Relaxed surfaces of YIrO5 (C2/c)

Miller indices refer to the conventional cell with roughly a = 9.0 Å, b = 6.5 Å, c = 7.5 Å, beta = 114.3°. A slab's termination, or an adsorbate's site, needn't be the most stable one. Unless it was free, the lattice is the bulk crystal's, which may come from another functional.

A (100) slab with O8 beyond the crystal's formula (12 Ir, 68 O and 12 Y atoms), relaxed in r2SCAN:
92
Lattice="7.3693 0 0 0 12.935 0 0 0 31.5985" pbc="T T F"
O 1.414 0.084 9.612
O 5.056 6.507 9.622
O 6.3 6.634 9.603
O 2.621 12.685 9.607
O 2.09 9.904 10.1
O 1.452 2.958 10.175
O 5.996 3.476 10.158
O 5.102 9.589 10.167
O 3.806 3.818 11.411
O 0.106 9.019 11.461
O 5.978 11.602 11.517
O 5.437 1.263 11.599
O 1.745 5.147 11.644
O 2.339 7.757 11.595
Y 0.176 0.213 11.835
Ir 5.724 3.148 11.818
Ir 2.037 3.226 11.771
Y 3.868 6.151 11.844
Y 0.168 6.699 11.816
Ir 5.702 9.63 11.773
Ir 2.035 9.696 11.801
Y 3.861 12.605 11.838
O 2.353 1.302 11.928
O 5.967 5.142 12.07
O 5.429 7.764 12.098
O 1.726 11.595 12.097
O 0.113 2.537 12.232
O 3.8 10.297 12.197
O 5.209 3.193 13.515
O 2.148 3.336 13.539
O 1.628 9.353 13.508
O 5.896 9.952 13.512
O 4.052 0.043 14.059
O 3.389 6.307 14.059
O 0.293 6.608 14.054
O 7.1 12.874 14.052
O 1.864 0.617 15.448
O 5.545 5.85 15.476
O 3.975 8.373 15.577
O 0.308 4.559 15.7
O 3.427 11.025 15.676
Ir 0.02 0 15.799
Ir 3.705 0 15.799
O 7.11 1.918 15.775
Y 1.864 2.955 15.807
Y 5.551 3.522 15.81
Ir 0.02 6.467 15.799
Ir 3.705 6.467 15.799
Y 1.859 9.413 15.788
Y 5.546 9.98 15.791
O 0.3 11.017 15.823
O 3.983 1.91 15.922
O 7.102 8.376 15.898
O 3.435 4.562 16.021
O 1.865 7.085 16.122
O 5.546 12.318 16.151
O 0.31 0.061 17.547
O 7.117 6.327 17.544
O 4.021 6.628 17.539
O 3.358 12.892 17.539
O 1.514 2.983 18.086
O 5.782 3.582 18.091
O 5.262 9.599 18.06
O 2.201 9.742 18.084
O 3.61 2.638 19.401
O 7.297 10.397 19.367
O 5.684 1.34 19.502
O 1.981 5.171 19.5
O 1.443 7.793 19.529
O 5.057 11.633 19.671
Y 3.549 0.33 19.761
Ir 5.375 3.239 19.798
Ir 1.708 3.305 19.825
Y 7.242 6.236 19.782
Y 3.542 6.783 19.754
Ir 5.373 9.709 19.828
Ir 1.686 9.787 19.781
Y 7.234 12.722 19.763
O 5.071 5.178 20.004
O 5.665 7.788 19.955
O 1.973 11.672 20
O 1.432 1.333 20.082
O 7.304 3.916 20.137
O 3.604 9.117 20.188
O 2.309 3.346 21.431
O 1.414 9.459 21.441
O 5.958 9.977 21.424
O 5.32 3.031 21.499
O 4.789 0.25 21.992
O 1.11 6.301 21.996
O 2.354 6.428 21.977
O 5.996 12.851 21.987

A (100) slab with O4 beyond the crystal's formula (12 Ir, 64 O and 12 Y atoms), relaxed in r2SCAN:
88
Lattice="9.8049 0 0 1.2727 9.7219 0 0 0 28.0647" pbc="T T F"
O 1.104 0.944 7.787
O 2.187 1.578 7.79
O 5.944 1.021 8.327
O 9.46 3.779 8.292
O 1.693 5.841 8.336
O 4.983 8.724 8.288
O 8.163 2.031 9.633
O 3.904 6.869 9.656
O 6.432 7.319 9.844
O 1.068 7.832 9.831
Ir 6.424 1.316 9.947
O 5.336 2.987 9.879
O 7.688 5.022 9.853
Y 9.745 0.323 9.971
Ir 9.161 3.79 9.983
Ir 2.161 6.165 9.954
Ir 4.904 8.64 9.998
O 8.761 9.409 10.032
Y 3.057 2.323 10.052
O 0.85 2.486 10.135
O 3.223 4.542 10.073
Y 5.476 5.195 10.133
Y 8.596 7.194 10.097
O 2.162 0.105 10.197
O 4.555 0.548 10.362
O 10.081 5.421 10.365
O 6.457 1.49 11.711
O 8.883 3.442 11.706
O 2.179 6.372 11.715
O 4.874 8.108 11.703
O 0.028 0.172 12.201
O 2.773 2.311 12.271
O 5.607 5.039 12.322
O 8.2 7.121 12.27
O 10.124 8.035 13.799
O 4.599 3.185 13.928
O 1.718 4.077 13.925
O 2.764 8.503 13.914
O 7.268 8.932 13.936
Ir 0.01 0.012 13.963
O 8.342 1.251 14.049
Y 6.127 1.442 14.043
Ir 2.785 2.444 14.032
Y 9.247 3.446 14.022
O 7.032 3.637 14.016
Y 1.857 6.301 14.038
Ir 8.323 7.305 14.032
Y 4.985 8.309 14.027
O 3.852 0.811 14.14
O 0.971 1.703 14.137
Ir 5.559 4.875 14.102
O 9.379 5.678 14.129
O 4.078 6.107 14.151
O 6.523 6.574 14.265
O 11.04 9.571 15.743
O 2.796 2.577 15.793
O 8.447 7.488 15.795
O 5.541 4.716 15.864
O 4.663 8.238 16.35
O 6.491 1.446 16.358
O 8.917 3.398 16.354
O 1.968 6.501 16.362
O 1.014 4.34 17.702
O 6.565 9.189 17.7
O 4.719 2.402 17.929
O 3.407 4.783 17.867
Y 1.366 9.415 17.931
O 2.346 0.346 17.992
Y 2.512 2.565 18.012
O 7.886 5.201 18.033
Y 8.051 7.416 17.968
Ir 6.213 1.098 18.082
Ir 8.951 3.572 18.118
Y 5.63 4.565 18.093
Ir 1.938 5.969 18.067
Ir 4.682 8.444 18.111
O 10.038 1.901 18.186
O 5.774 6.777 18.234
O 10.214 7.29 18.221
O 8.959 9.588 18.212
O 7.212 2.857 18.432
O 2.939 7.741 18.409
O 9.43 3.866 19.737
O 5.149 8.768 19.729
O 5.915 1.109 19.772
O 1.859 5.886 19.776
O 3.382 3.31 20.275
O 4.465 3.944 20.278

A (100) slab (6 Ir, 30 O and 6 Y atoms), relaxed in r2SCAN:
42
Lattice="6.4675 0 0 0 7.3693 0 0 0 26.9831" pbc="T T F"
O 6.419 3.629 7.66
O 0.049 7.314 7.66
O 1.977 0.427 9.27
O 4.491 4.111 9.27
Ir 6.45 0.151 9.361
O 5.795 1.928 9.395
Ir 0.018 3.836 9.361
O 0.672 5.612 9.395
Y 3.496 1.978 9.537
O 1.924 3.537 9.451
Y 2.971 5.663 9.537
O 4.543 7.221 9.451
O 0.19 0.036 11.125
O 6.277 3.721 11.125
O 3.341 1.848 11.715
O 3.127 5.533 11.715
O 1.318 2.16 13.384
O 5.149 5.844 13.384
Y 0.273 0.031 13.492
O 2.59 0.031 13.492
Ir 3.234 1.873 13.492
O 3.877 3.715 13.492
Y 6.195 3.715 13.492
Ir 3.234 5.558 13.492
O 5.149 1.586 13.599
O 1.318 5.271 13.599
O 3.127 1.898 15.268
O 3.341 5.582 15.268
O 0.19 0.025 15.858
O 6.277 3.709 15.858
Y 2.971 1.767 17.446
Y 3.496 5.452 17.446
O 4.543 0.209 17.532
O 1.924 3.894 17.532
O 0.672 1.818 17.588
Ir 0.018 3.595 17.622
O 5.795 5.503 17.588
Ir 6.45 7.28 17.622
O 4.491 3.319 17.713
O 1.977 7.004 17.713
O 0.049 0.117 19.323
O 6.419 3.801 19.323

A (100) slab with O6 beyond the crystal's formula (12 Ir, 66 O and 12 Y atoms), relaxed in r2SCAN:
90
Lattice="9.8049 0 0 1.2727 9.7219 0 0 0 31.5985" pbc="T T F"
O 1.478 1.454 8.82
O 0.607 0.75 9.465
O 2.499 1.892 9.49
O 5.901 0.994 10.091
O 9.46 3.763 10.066
O 1.662 5.828 10.085
O 4.963 8.722 10.073
O 8.129 2.036 11.391
O 3.875 6.865 11.416
O 5.327 2.979 11.627
O 1.057 7.822 11.573
Y 9.723 0.317 11.742
Ir 6.399 1.314 11.7
Ir 9.124 3.794 11.746
O 7.658 5.023 11.65
Ir 2.133 6.158 11.702
O 6.406 7.307 11.662
Y 3.035 2.311 11.798
O 3.195 4.538 11.802
Y 8.584 7.207 11.837
Ir 4.88 8.638 11.782
O 8.739 9.41 11.758
O 0.844 2.452 11.881
Y 5.431 5.182 11.912
O 2.136 0.12 11.976
O 10.05 5.422 12.118
O 4.536 0.537 12.152
O 6.451 1.473 13.471
O 8.913 3.398 13.461
O 2.152 6.355 13.469
O 4.811 8.1 13.48
O 2.979 2.533 14.05
O 8.416 7.338 14.027
O 10.885 9.699 13.979
O 5.381 4.842 14.086
O 0.978 1.708 15.569
O 2.762 8.501 15.631
Ir 0.015 0.016 15.733
O 7.025 3.629 15.712
O 6.517 6.571 15.695
O 3.853 0.81 15.818
Y 6.128 1.446 15.795
Ir 2.785 2.444 15.799
Y 9.246 3.442 15.803
O 1.717 4.078 15.781
O 9.375 5.673 15.813
Y 1.861 6.3 15.793
Ir 8.323 7.305 15.799
Y 4.981 8.31 15.805
O 7.272 8.937 15.785
O 8.349 1.258 15.887
Ir 5.554 4.872 15.866
O 10.13 8.038 15.904
O 4.591 3.18 16.03
O 4.08 6.109 15.968
O 0.189 0.045 17.513
O 2.59 2.355 17.549
O 5.761 4.91 17.62
O 8.231 7.272 17.572
O 6.461 1.49 18.137
O 8.923 3.415 18.128
O 2.031 6.509 18.118
O 4.69 8.255 18.129
O 1.033 4.351 19.447
O 6.597 9.188 19.48
O 3.433 4.768 19.622
O 4.726 2.436 19.718
Y 1.411 9.428 19.687
O 2.374 0.349 19.796
Y 2.535 2.577 19.801
O 7.908 5.2 19.841
Ir 1.962 5.971 19.816
Y 8.063 7.402 19.761
Ir 6.25 1.094 19.852
Ir 8.975 3.574 19.898
Y 5.651 4.571 19.857
O 10.241 7.303 19.937
Ir 4.709 8.452 19.896
O 8.989 9.586 19.948
O 10.047 1.909 19.972
O 5.785 6.788 20.025
O 7.245 2.852 20.208
O 2.967 7.744 20.183
O 5.915 1.124 21.533
O 9.473 3.894 21.508
O 1.879 5.887 21.525
O 5.18 8.782 21.513
O 3.07 2.996 22.108
O 4.963 4.138 22.133
O 4.091 3.434 22.778

A (100) slab with O4 beyond the crystal's formula (12 Ir, 64 O and 12 Y atoms), relaxed in r2SCAN:
88
Lattice="9.8049 0 0 1.2727 9.7219 0 0 0 28.0647" pbc="T T F"
O 5.857 0.911 8.382
O 9.278 3.82 8.413
O 1.591 5.772 8.382
O 5.011 8.681 8.413
O 1.247 1.788 8.757
O 6.786 6.649 8.757
O 8.142 1.95 9.667
O 3.876 6.811 9.667
O 5.337 2.9 9.843
O 1.071 7.761 9.843
Y 9.725 0.205 10.014
Ir 6.429 1.206 9.971
Y 3.148 2.229 10.046
O 0.893 2.358 10.044
O 3.222 4.452 10.023
Y 5.459 5.066 10.014
Ir 2.163 6.067 9.971
Y 8.687 7.09 10.046
O 6.432 7.219 10.044
O 8.76 9.313 10.023
Ir 9.101 3.741 10.114
Ir 4.835 8.602 10.114
O 2.148 0.04 10.409
O 7.686 4.901 10.409
O 4.548 0.464 10.504
O 10.087 5.324 10.504
O 6.473 1.454 11.721
O 2.206 6.315 11.721
O 9.178 3.073 11.759
O 4.912 7.934 11.759
O 9.66 0.115 12.264
O 2.813 2.425 12.261
O 5.394 4.975 12.264
O 8.352 7.286 12.261
O 7.033 3.641 13.839
O 2.767 8.502 13.839
Ir 0.015 0.013 14.032
Y 6.128 1.443 14.016
O 0.975 1.712 14.032
Ir 2.785 2.444 14.032
O 4.595 3.175 14.033
Y 9.247 3.445 14.049
O 1.723 4.078 14.001
Ir 5.554 4.874 14.032
Y 1.861 6.304 14.016
O 6.514 6.573 14.032
Ir 8.323 7.305 14.032
O 10.133 8.036 14.033
Y 4.981 8.306 14.049
O 7.262 8.939 14.001
O 3.846 0.81 14.064
O 9.385 5.671 14.064
O 8.341 1.247 14.225
O 4.075 6.108 14.225
O 2.757 2.462 15.804
O 5.715 4.773 15.8
O 8.295 7.323 15.804
O 1.448 9.634 15.8
O 6.196 1.814 16.306
O 8.902 3.434 16.344
O 1.93 6.675 16.306
O 4.636 8.295 16.344
O 1.021 4.424 17.561
O 6.56 9.285 17.561
O 3.422 4.848 17.656
O 8.961 9.709 17.656
O 2.348 0.436 18.041
Ir 6.273 1.146 17.95
O 4.676 2.53 18.02
Y 2.421 2.659 18.019
O 7.887 5.297 18.041
Ir 2.007 6.007 17.95
O 10.215 7.391 18.02
Y 7.96 7.52 18.019
Ir 8.946 3.682 18.093
Y 5.65 4.683 18.05
Ir 4.68 8.543 18.093
Y 1.383 9.544 18.05
O 10.037 1.988 18.221
O 5.771 6.849 18.221
O 7.232 2.938 18.398
O 2.966 7.799 18.398
O 4.323 3.1 19.307
O 9.861 7.961 19.307
O 6.097 1.068 19.652
O 9.518 3.977 19.683
O 1.831 5.929 19.652
O 5.252 8.838 19.683

A (100) slab with O6 beyond the crystal's formula (12 Ir, 66 O and 12 Y atoms), relaxed in r2SCAN:
90
Lattice="6.4675 0 0 0 14.7386 0 0 0 31.5985" pbc="T T F"
O 6.384 2.041 8.827
O 6.315 0.932 9.486
O 0.29 3.098 9.478
O 3.406 9.567 10.017
O 3.203 2.137 10.118
O 3.174 5.05 10.093
O 3.148 12.512 10.078
O 3.878 7.443 11.343
O 3.841 0.083 11.463
O 1.301 5.969 11.597
O 1.304 9.063 11.644
O 1.279 13.325 11.617
Ir 3.261 5.674 11.687
Ir 3.2 9.355 11.703
Ir 3.244 13.039 11.709
Y 6.174 0.149 11.774
Ir 3.179 2.004 11.829
O 5.17 2.283 11.781
Y 0.276 3.821 11.782
O 5.181 5.405 11.772
O 5.228 9.614 11.768
Y 0.263 11.196 11.85
O 5.163 12.764 11.755
Y 6.179 7.496 11.881
O 1.301 1.698 11.985
O 2.576 11.118 12.083
O 2.59 3.778 12.187
O 3.406 8.939 13.416
O 3.482 1.585 13.53
O 3.161 5.862 13.453
O 3.13 13.137 13.481
O 0.045 3.88 14.043
O 0.058 11.225 14.034
O 6.342 14.564 14.017
O 6.376 7.222 14.051
O 5.828 1.86 15.605
O 5.83 9.234 15.628
O 1.894 0.309 15.658
O 1.912 7.678 15.66
Ir 6.462 0.02 15.77
Y 3.509 1.856 15.837
O 1.928 3.427 15.806
Ir 0 3.705 15.799
O 4.539 3.983 15.792
Y 2.958 5.554 15.761
Ir 0.006 7.39 15.828
Y 3.51 9.219 15.783
O 1.925 10.792 15.824
Ir 0 11.074 15.799
O 4.542 11.357 15.775
Y 2.958 12.93 15.815
O 4.573 7.101 15.94
O 4.555 14.471 15.938
O 0.64 5.55 15.994
O 0.637 12.915 15.971
O 0.092 0.188 17.547
O 6.422 3.53 17.555
O 0.126 7.584 17.581
O 6.41 10.924 17.565
O 3.307 1.548 18.145
O 2.986 5.825 18.068
O 3.337 9.011 18.118
O 3.061 13.209 18.182
O 3.878 3.632 19.412
O 3.891 11.03 19.515
O 5.166 5.712 19.614
Y 6.205 10.953 19.749
Y 0.289 14.652 19.717
O 1.286 2.005 19.827
Y 6.191 3.589 19.816
O 1.297 5.127 19.818
Ir 3.289 5.406 19.77
Y 0.294 7.261 19.825
O 1.304 9.385 19.843
O 1.24 12.535 19.83
Ir 3.206 1.736 19.911
Ir 3.224 9.11 19.889
Ir 3.267 12.793 19.895
O 5.167 1.442 20.001
O 5.188 8.824 19.982
O 5.163 13.086 19.954
O 2.627 7.327 20.136
O 2.589 14.706 20.255
O 3.293 2.36 21.505
O 3.264 5.273 21.481
O 3.319 9.637 21.52
O 3.061 12.582 21.581
O 6.177 4.312 22.12
O 0.153 6.478 22.112
O 0.083 5.369 22.772

A (100) slab with IrYO3 beyond the crystal's formula (12 Ir, 58 O and 12 Y atoms), relaxed in r2SCAN:
82
Lattice="6.4675 0 0 0 14.7386 0 0 0 26.9831" pbc="T T F"
O 0.056 10.765 7.559
O 6.434 0.356 7.672
O 0.005 3.606 7.752
O 1.845 7.612 9.01
O 0.732 12.802 9.02
O 4.828 6.938 9.137
O 2.091 0.124 9.19
O 4.488 11.142 9.158
O 0.743 5.474 9.34
Ir 0.024 10.918 9.27
Ir 0.143 14.595 9.304
O 4.503 3.788 9.383
O 4.667 14.291 9.402
O 1.974 3.28 9.525
Ir 0.048 3.555 9.466
O 1.942 10.666 9.489
Y 3.605 1.675 9.585
Y 3.053 5.334 9.57
O 5.882 9.101 9.59
Y 3.526 9.16 9.555
Y 3.044 12.794 9.552
O 5.926 1.757 9.685
Ir 0.125 7.265 9.699
O 6.33 11.316 11.014
O 0.257 14.534 11.082
O 6.402 3.872 11.207
O 0.274 7.293 11.42
O 3.323 1.559 11.736
O 3.126 5.789 11.681
O 3.354 8.96 11.693
O 3.055 13.099 11.714
O 3.859 3.72 13.194
O 3.833 11.081 13.227
O 1.322 9.507 13.338
Y 6.181 11.095 13.254
Y 0.276 0.023 13.44
O 1.31 2.139 13.356
O 5.169 5.85 13.417
O 5.11 13.22 13.387
Ir 3.234 1.873 13.492
Y 6.191 3.723 13.543
Ir 3.255 5.561 13.483
Ir 3.234 9.242 13.492
Ir 3.213 12.924 13.5
O 5.158 1.606 13.627
O 1.358 5.264 13.596
O 5.146 8.977 13.645
O 1.298 12.634 13.566
Y 0.286 7.389 13.729
O 2.608 0.026 13.789
O 2.634 7.404 13.756
O 3.145 2.187 15.248
O 3.413 5.386 15.269
O 3.114 9.524 15.29
O 3.342 12.696 15.302
O 6.193 11.192 15.563
O 0.065 14.613 15.776
O 6.211 3.95 15.901
O 0.138 7.168 15.969
O 0.542 1.989 17.298
Ir 6.343 11.219 17.284
Y 2.862 2.07 17.398
Y 3.424 5.691 17.431
Y 2.942 9.325 17.429
O 0.586 9.384 17.393
Y 3.415 13.15 17.413
Ir 6.42 0.191 17.517
O 4.494 0.466 17.458
O 4.526 7.818 17.494
O 1.801 4.193 17.581
O 5.725 13.01 17.643
O 1.964 14.697 17.6
Ir 6.325 3.89 17.679
Ir 6.443 7.567 17.713
O 4.377 3.622 17.793
O 1.979 7.342 17.825
O 1.64 11.547 17.846
O 5.735 5.682 17.963
O 4.622 10.872 17.973
O 6.462 0.14 19.231
O 0.033 3.39 19.311
O 6.411 7.719 19.425

A (100) slab with O8 beyond the crystal's formula (12 Ir, 68 O and 12 Y atoms), relaxed in r2SCAN:
92
Lattice="6.4675 0 0 0 14.7386 0 0 0 31.5985" pbc="T T F"
O 0.068 5.502 8.747
O 6.211 6.6 9.348
O 0.14 4.426 9.463
O 3.369 2.174 9.985
O 3.15 12.372 10.126
O 3.297 5.163 10.169
O 3.222 9.479 10.214
O 5.861 9.588 10.52
O 3.902 0.057 11.298
O 3.868 7.449 11.6
Y 6.231 7.455 11.631
O 1.31 13.357 11.623
O 1.324 1.685 11.663
Ir 3.217 1.979 11.676
O 5.228 2.247 11.699
O 1.341 5.943 11.673
Ir 3.287 13.047 11.695
Y 0.283 3.821 11.79
Ir 3.3 5.652 11.817
O 5.246 9.624 11.827
Y 0.347 11.256 11.809
O 5.204 12.773 11.798
Y 6.19 0.155 11.916
Ir 3.143 9.353 11.92
O 5.204 5.401 12.012
O 2.613 3.725 12.108
O 1.33 9.05 12.16
O 2.588 11.152 12.256
O 3.457 1.515 13.381
O 3.178 13.277 13.451
O 3.09 5.723 13.576
O 3.682 9.061 13.582
O 0.104 3.542 14.046
O 6.313 7.43 13.956
O 6.456 11.076 14.031
O 6.339 0.083 14.105
O 0.651 5.544 15.638
O 1.902 7.687 15.637
O 1.902 0.321 15.711
Y 3.506 1.86 15.72
O 4.541 3.985 15.668
Ir 0.001 7.386 15.705
Y 2.954 12.924 15.729
Ir 0 3.705 15.799
O 5.829 9.227 15.831
O 1.926 10.794 15.787
Ir 0 11.074 15.799
O 4.541 11.355 15.811
O 0.638 12.922 15.768
Ir 6.467 0.024 15.894
O 1.926 3.425 15.931
Y 2.961 5.55 15.878
O 4.566 7.089 15.888
Y 3.513 9.225 15.87
O 5.816 1.866 15.96
O 4.565 14.462 15.961
O 0.128 7.327 17.494
O 6.363 3.868 17.553
O 0.011 11.073 17.568
O 0.155 14.719 17.643
O 3.378 1.687 18.022
O 2.785 13.087 18.017
O 3.29 8.872 18.148
O 3.01 5.895 18.217
O 3.879 10.996 19.342
O 5.137 13.099 19.439
O 3.854 3.685 19.49
O 1.264 2.009 19.586
Y 0.277 7.255 19.683
Ir 3.325 12.795 19.679
Ir 3.168 1.758 19.782
Y 6.185 3.589 19.809
O 1.264 9.375 19.8
Y 6.12 10.892 19.789
O 1.222 12.524 19.772
O 5.126 1.467 19.926
O 1.239 5.163 19.9
Ir 3.25 5.431 19.923
O 5.143 5.725 19.936
Ir 3.18 9.101 19.904
O 5.157 8.792 19.975
Y 0.237 14.693 19.967
O 2.6 14.7 19.998
O 2.566 7.353 20.3
O 0.606 12.561 21.078
O 3.17 2.247 21.43
O 3.245 12.67 21.384
O 3.317 9.776 21.473
O 3.098 5.236 21.614
O 6.327 2.984 22.136
O 0.256 0.81 22.25
O 6.4 1.908 22.852

A (100) slab with O2 beyond the crystal's formula (12 Ir, 62 O and 12 Y atoms), relaxed in r2SCAN:
86
Lattice="9.8049 0 0 1.2727 9.7219 0 0 0 28.0647" pbc="T T F"
O 9.07 3.52 8.04
O 1.916 6.208 8.13
O 4.476 1.224 8.162
O 5.685 0.93 8.504
O 10.224 8.163 8.737
O 6.309 7.538 9.538
O 8.015 1.908 9.694
O 0.835 2.304 9.728
Ir 9.111 3.678 9.74
O 3.232 4.383 9.71
O 3.54 9.544 9.659
O 7.64 5.009 9.777
O 10.091 5.305 9.849
Ir 2.219 5.973 9.794
O 3.995 6.723 9.823
Y 9.609 0.301 9.958
Y 3.05 2.123 10.016
Y 8.55 7.148 10.032
O 1.021 7.738 9.995
O 5.242 2.853 10.062
Y 5.483 4.988 10.176
Ir 6.306 1.218 10.305
Ir 4.883 8.448 10.302
O 8.611 9.354 10.383
O 4.514 0.432 10.689
O 9.056 3.438 11.499
O 2.003 6.088 11.557
O 6.483 1.623 12.013
O 4.83 8.035 12.003
O 0.102 0.188 12.136
O 2.774 2.269 12.247
O 8.108 7.147 12.246
O 5.623 5.063 12.326
O 10.111 8.05 13.721
Y 9.256 3.438 13.836
Y 1.847 6.294 13.833
Ir 0.015 0.006 13.931
O 4.588 3.194 13.927
O 1.719 4.066 13.873
O 2.765 8.5 13.907
O 8.344 1.227 13.996
Ir 2.785 2.444 14.032
O 9.385 5.676 14.02
Ir 8.323 7.305 14.032
O 7.262 8.934 14.044
O 0.981 1.693 14.137
O 7.031 3.66 14.069
Ir 5.554 4.882 14.134
O 3.85 0.822 14.192
Y 6.118 1.45 14.228
O 4.077 6.109 14.157
Y 4.995 8.316 14.232
O 6.536 6.56 14.344
O 11.024 9.547 15.739
O 2.796 2.618 15.817
O 8.539 7.463 15.819
O 5.467 4.7 15.929
O 8.892 3.265 16.052
O 2.012 6.575 16.061
O 4.839 8.522 16.507
O 6.318 1.45 16.565
O 1.055 4.456 17.375
O 8.036 5.255 17.682
Ir 9.069 3.67 17.759
Ir 1.96 6.162 17.763
Y 1.359 9.622 17.889
O 0.328 2.035 18.003
Y 2.52 2.765 18.048
Y 8.097 7.462 18.033
Y 5.766 4.587 18.107
O 5.821 6.872 18.07
O 2.847 7.886 18.241
O 6.556 9.305 18.215
Ir 6.264 1.21 18.325
O 4.734 2.584 18.337
Ir 4.623 8.637 18.271
O 9.007 9.601 18.288
O 2.337 0.505 18.354
O 7.359 2.979 18.37
O 3.302 5.066 18.406
O 10.338 7.072 18.527
O 6.423 6.446 19.328
O 9.689 3.958 19.561
O 1.093 3.663 19.903
O 4.926 8.401 19.934
O 6.305 1.368 20.025

A (100) slab with IrYO beyond the crystal's formula (12 Ir, 56 O and 12 Y atoms), relaxed in r2SCAN:
80
Lattice="7.3693 0 0 0 12.935 0 0 0 26.9831" pbc="T T F"
O 7.282 6.328 7.495
O 3.597 6.607 7.495
O 4.041 1.713 9.04
O 0.356 11.222 9.04
O 7.162 1.689 9.08
O 3.477 11.246 9.08
O 0.305 4.422 9.221
O 3.514 4.463 9.233
O 5.547 5.769 9.231
Ir 3.77 6.422 9.189
Ir 0.086 6.513 9.189
O 1.862 7.165 9.231
O 3.99 8.513 9.221
O 7.199 8.472 9.233
Y 5.629 3.46 9.538
Y 1.944 9.475 9.538
O 1.921 0.631 9.644
Y 1.887 2.969 9.552
Y 5.572 9.966 9.552
O 5.606 12.304 9.644
Ir 3.766 0.02 9.778
Ir 0.082 12.915 9.778
O 7.326 6.332 10.947
O 3.641 6.603 10.947
O 3.785 0.066 11.518
O 0.1 12.869 11.518
O 5.544 3.122 11.642
O 1.859 9.813 11.642
O 1.851 2.944 11.682
O 5.536 9.991 11.682
O 2.15 5.129 13.186
Y 0.017 6.185 13.223
Y 3.701 6.75 13.223
O 5.834 7.806 13.186
O 0.031 3.855 13.428
O 5.258 5.13 13.354
O 1.574 7.805 13.354
O 3.716 9.08 13.428
Ir 1.873 3.234 13.492
Ir 5.558 3.234 13.492
Ir 1.873 9.701 13.492
Ir 5.558 9.701 13.492
O 5.857 1.337 13.629
O 3.715 2.613 13.555
O 0.03 10.322 13.555
O 2.172 11.598 13.629
Y 3.729 0.283 13.761
O 1.596 1.338 13.797
O 5.281 11.597 13.797
Y 0.045 12.652 13.761
O 5.571 3.346 15.341
O 1.894 3.523 15.301
O 5.579 9.412 15.301
O 1.887 9.589 15.341
O 7.33 6.402 15.465
O 3.645 6.533 15.465
O 3.789 0.136 16.036
O 0.105 12.799 16.036
Ir 7.349 6.447 17.205
Ir 3.664 6.487 17.205
O 1.825 5.836 17.339
O 5.509 7.099 17.339
Y 5.486 3.007 17.445
Y 1.858 3.499 17.431
Y 5.543 9.436 17.431
Y 1.802 9.928 17.445
Ir 7.345 0.046 17.794
O 5.568 0.698 17.753
O 0.232 2.005 17.75
O 3.44 2.045 17.762
O 3.916 10.93 17.75
O 7.125 10.89 17.762
O 1.884 12.237 17.753
Ir 3.66 12.889 17.794
O 3.953 4.778 17.904
O 7.074 4.754 17.943
O 0.269 8.157 17.904
O 3.39 8.181 17.943
O 3.833 0.139 19.488
O 0.148 12.795 19.488

A (310) slab (10 Ir, 50 O and 10 Y atoms), relaxed in r2SCAN:
70
Lattice="7.3693 0 0 -1.8321 10.5222 0 0 0 28.6652" pbc="T T F"
O 6.181 6.643 7.646
O 1.069 6.529 7.798
O 2.284 8.935 8.358
O 5.031 8.981 8.376
O 3.641 6.739 9.048
Ir 5.543 7.381 9.084
Ir 1.652 7.48 9.159
O -0.07 8.045 9.598
O 5.782 5.73 10.042
Y 3.735 9.73 9.993
O 5.308 1.378 10.205
O 2.271 1.175 10.348
O 1.579 6.055 10.38
Y 3.662 5.043 10.662
O 5.114 8.183 10.846
O 2.141 8.569 10.837
Y -0.017 4.482 10.955
O 2.079 3.615 11.11
O -0.006 2.254 11.421
O 5.189 3.596 11.445
Ir 1.793 1.767 11.896
Ir 5.457 1.777 11.972
O 3.907 10.34 12.213
O 3.696 1.234 12.416
O 3.949 5.923 12.609
O -0.362 10.504 12.57
O -0.344 5.32 12.895
Y 1.756 9.394 12.853
Y 5.483 8.895 13.021
O 0.194 7.894 13.223
O 1.757 2.542 13.482
O 5.928 2.197 13.609
O 3.377 8.16 13.814
O 1.893 5.631 14.256
Ir 0.041 6.311 14.333
Ir 3.725 6.311 14.333
O 5.557 6.991 14.409
O 4.074 4.463 14.851
O 1.523 10.426 15.056
O -1.676 10.081 15.183
O -0.113 4.728 15.442
Y 1.967 3.728 15.644
Y 5.695 3.229 15.812
O 0.425 7.303 15.77
O 0.444 2.119 16.095
O 3.502 6.7 16.056
O 5.587 0.867 16.249
O 3.544 2.282 16.452
Ir 3.826 0.324 16.693
Ir 0.121 0.333 16.769
O 2.262 9.027 17.221
O 0.087 10.369 17.245
O 5.372 9.008 17.555
Y 0.098 8.141 17.71
O 5.31 4.054 17.828
O 2.336 4.439 17.819
Y 3.789 7.58 18.003
O 7.012 0.926 18.317
O 5.872 6.568 18.286
O 3.975 0.722 18.46
O 1.669 6.893 18.623
Y 3.716 2.893 18.672
O 0.152 4.578 19.067
Ir 5.799 5.143 19.506
Ir 1.907 5.242 19.581
O 3.81 5.884 19.617
O 2.42 3.642 20.289
O 5.167 3.688 20.307
O -0.988 6.094 20.867
O 1.27 5.98 21.02
